Relaxed point defects in NbCuCs2Te4 (Fddd)

Each is one defect in a periodic cell, named by the atoms that it adds and removes. Nearby atoms may have rearranged, and its site needn't be the most stable one. Unless it was free, the lattice is the bulk crystal's, which may come from another functional.

Sb in place of one Te atom (Cs12Cu6Nb6SbTe23, charge +1), relaxed in r2SCAN:
48
Lattice="-9.1693 7.8347 0 -9.1693 -7.8347 0 0 7.8347 13.6084" pbc="T T T"
Cs -3.619 -1.569 1.305
Cs -9.784 -2.212 1.403
Cs -6.96 5.778 1.431
Te -0.532 0.942 1.663
Te -10.035 3.501 1.785
Te -3.818 3.476 1.861
Te -12.888 0.08 1.978
Te -6.981 0.467 1.994
Te -15.469 3.547 2.409
Nb -11.572 1.97 3.268
Nb -5.331 1.97 3.395
Cu -8.455 2.113 3.414
Cu -2.202 2.087 3.367
Cu -14.465 1.413 3.51
Nb -17.418 1.993 3.526
Sb -13.421 3.483 4.619
Te -3.69 0.472 4.816
Te -7.015 7.898 4.81
Te -6.832 3.497 4.917
Te -0.638 3.438 5.035
Te -10.097 0.925 5.124
Cs -10.068 5.622 5.322
Cs -3.682 5.807 5.354
Cs -7.009 -1.607 5.505
Cs -14.633 1.9 8.201
Cs -11.462 9.761 8.349
Cs -8.366 2.024 8.445
Te -11.55 4.316 8.648
Te -8.474 7.293 8.64
Te -11.472 -0.396 8.689
Te -17.582 4.392 8.728
Te -5.312 4.379 8.682
Te -14.539 7.462 8.794
Cu -9.961 5.768 10.159
Cu -16.079 5.911 10.232
Nb -13.025 5.853 10.204
Nb -6.888 5.854 10.161
Cu -3.837 5.926 10.175
Nb -0.789 5.91 10.204
Te -5.402 7.439 11.629
Te -8.437 -0.421 11.732
Te -14.575 4.347 11.681
Te -8.387 4.294 11.668
Te -11.424 7.276 11.721
Te -11.51 12.219 11.667
Cs -11.539 2.01 11.915
Cs -8.457 9.78 12.085
Cs -14.466 9.746 12.238

Sb in place of one Te atom (Cs24Cu12Nb12SbTe47, charge -1), relaxed in r2SCAN:
96
Lattice="0 15.6694 0 9.1693 0 13.6084 9.1693 0 -13.6084" pbc="T T T"
Cs 8.418 5.871 -12.086
Te 8.38 0.445 -11.729
Te 8.424 11.298 -11.707
Nb 9.918 1.958 -10.212
Nb 6.885 9.791 -10.203
Cu 9.954 9.794 -10.201
Te 11.449 0.465 -8.698
Te 8.376 3.474 -8.711
Te 8.428 8.283 -8.703
Te 11.463 11.315 -8.697
Cs 11.51 5.823 -8.321
Cs 8.409 13.718 -8.325
Cs 12.995 1.976 -5.358
Cs 6.871 1.953 -5.301
Cs 3.807 9.797 -5.303
Cs 9.942 9.8 -5.308
Te 3.816 4.351 -4.924
Te 9.929 4.366 -4.925
Te 6.859 7.395 -4.93
Te 12.981 7.401 -4.915
Te 6.88 12.196 -4.933
Te 13.007 12.215 -4.893
Te 3.799 15.222 -4.906
Te 9.933 15.228 -4.918
Cu 5.338 5.872 -3.443
Nb 8.394 5.88 -3.424
Cu 11.453 5.877 -3.439
Nb 14.514 5.881 -3.411
Cu 2.288 13.713 -3.392
Nb 5.349 13.71 -3.418
Cu 8.405 13.711 -3.442
Nb 11.46 13.723 -3.398
Cu 14.516 13.71 -3.357
Te 6.856 4.373 -1.924
Te 12.966 4.368 -1.922
Te 3.827 7.367 -1.91
Te 9.937 7.381 -1.915
Te 16.06 7.384 -1.903
Te 3.818 12.208 -1.896
Te 9.913 12.211 -1.906
Te 16.04 12.19 -1.87
Te 6.893 15.212 -1.922
Te 12.988 15.227 -1.878
Cs 3.822 1.949 -1.457
Cs 9.914 1.972 -1.459
Cs 16.038 1.965 -1.514
Cs 6.871 9.795 -1.502
Cs 12.981 9.793 -1.505
Cs 11.44 5.857 1.518
Cs 2.302 13.726 1.524
Cs 14.522 13.709 1.52
Cs 5.375 5.812 1.571
Cs 8.402 13.766 1.551
Te 5.312 0.412 1.863
Te 11.469 0.454 1.889
Te 2.299 3.478 1.929
Te 8.437 3.511 1.902
Te 14.526 3.483 1.889
Te 2.301 8.282 1.903
Te 8.399 8.306 1.892
Te 14.51 8.289 1.899
Te 5.371 11.306 1.906
Te 11.477 11.313 1.907
Cu 3.849 1.961 3.425
Nb 6.854 1.957 3.393
Cu 9.931 1.958 3.391
Nb 12.996 1.962 3.396
Cu 16.033 1.959 3.387
Nb 3.833 9.799 3.408
Cu 6.887 9.798 3.418
Nb 9.936 9.801 3.407
Cu 12.993 9.794 3.413
Te 8.444 0.447 4.919
Te 14.532 0.45 4.906
Sb 5.367 3.448 4.917
Te 11.458 3.465 4.898
Te 5.364 8.292 4.917
Te 11.469 8.278 4.906
Te 8.402 11.304 4.922
Te 14.517 11.3 4.913
Cs 8.381 5.827 5.231
Cs 14.517 5.872 5.283
Cs 11.444 13.738 5.288
Cs 5.348 13.78 5.268
Cs 9.9 1.952 8.269
Cs 6.877 9.796 8.304
Te 6.865 4.378 8.672
Te 9.918 7.378 8.68
Te 9.938 12.203 8.712
Te 6.855 15.208 8.727
Cu 8.392 5.872 10.174
Nb 11.453 5.868 10.189
Nb 8.398 13.706 10.224
Te 9.911 4.361 11.689
Te 9.937 15.222 11.719
Cs 9.944 9.79 12.108

Sb in place of one Te atom (Cs24Cu12Nb12SbTe47, atomic moments summing to 0.5 μB), relaxed in r2SCAN:
96
Lattice="0 15.6694 0 9.1693 0 13.6084 9.1693 0 -13.6084" pbc="T T T"
Cs 8.446 5.863 -12.09
Te 8.471 0.537 -11.751
Te 8.447 11.297 -11.727
Cu 6.922 1.966 -10.2
Nb 9.979 1.993 -10.172
Nb 6.912 9.79 -10.22
Cu 9.977 9.788 -10.226
Te 11.499 0.463 -8.677
Te 8.421 3.473 -8.669
Te 8.45 8.285 -8.715
Te 11.494 11.275 -8.702
Cs 11.485 5.921 -8.259
Cs 8.447 13.692 -8.322
Cs 6.864 1.965 -5.287
Cs 12.956 1.972 -5.273
Cs 3.808 9.791 -5.314
Cs 9.923 9.795 -5.301
Te 3.813 4.37 -4.923
Te 9.927 4.375 -4.935
Te 6.859 7.393 -4.929
Te 12.968 7.415 -4.901
Te 6.86 12.205 -4.935
Te 12.991 12.205 -4.901
Te 3.785 15.239 -4.899
Te 9.909 15.22 -4.913
Cu 5.336 5.877 -3.437
Nb 8.394 5.881 -3.426
Cu 11.441 5.876 -3.433
Nb 14.503 5.877 -3.429
Nb 5.327 13.711 -3.416
Cu 8.379 13.705 -3.422
Nb 11.445 13.71 -3.403
Cu 14.496 13.714 -3.38
Te 6.856 4.361 -1.938
Te 12.963 4.368 -1.928
Te 3.827 7.392 -1.925
Te 9.932 7.374 -1.908
Te 16.052 7.357 -1.913
Te 3.788 12.192 -1.921
Te 9.904 12.19 -1.915
Te 16.022 12.191 -1.897
Te 6.869 15.206 -1.902
Te 12.972 15.218 -1.881
Cs 9.917 1.972 -1.506
Cs 16.034 1.991 -1.545
Cs 6.866 9.797 -1.534
Cs 12.979 9.784 -1.497
Cs 3.809 1.965 -1.439
Cs 5.43 5.953 1.414
Cs 11.493 5.873 1.495
Cs 2.32 13.688 1.512
Cs 8.423 13.716 1.5
Cs 14.574 13.745 1.503
Te 5.337 0.394 1.895
Te 11.471 0.455 1.921
Te 8.448 3.486 1.876
Te 14.56 3.476 1.908
Te 2.321 8.281 1.877
Te 8.462 8.31 1.855
Te 14.544 8.278 1.886
Te 5.392 11.287 1.882
Te 11.517 11.337 1.895
Te 2.428 3.548 2.055
Nb 6.896 1.951 3.356
Cu 9.967 1.977 3.42
Nb 13.026 1.96 3.412
Nb 3.863 9.777 3.388
Cu 6.927 9.783 3.377
Nb 9.981 9.811 3.382
Cu 13.034 9.811 3.377
Cu 3.927 1.95 3.498
Te 14.576 0.445 4.901
Sb 5.385 3.515 4.895
Te 11.496 3.47 4.92
Te 5.412 8.257 4.874
Te 11.516 8.292 4.875
Te 8.429 11.294 4.898
Te 14.549 11.3 4.896
Te 8.408 0.521 4.956
Cs 8.465 5.884 5.248
Cs 14.547 5.886 5.288
Cs 5.377 13.712 5.274
Cs 11.482 13.729 5.305
Cs 9.912 1.988 8.338
Cs 6.865 9.776 8.294
Te 6.853 4.378 8.64
Te 9.911 7.377 8.683
Te 9.912 12.2 8.693
Te 6.839 15.228 8.714
Cu 8.388 5.861 10.167
Nb 11.453 5.878 10.193
Nb 8.382 13.71 10.206
Cu 11.432 13.709 10.192
Te 9.913 4.375 11.705
Te 9.922 15.214 11.714
Cs 9.921 9.773 12.094
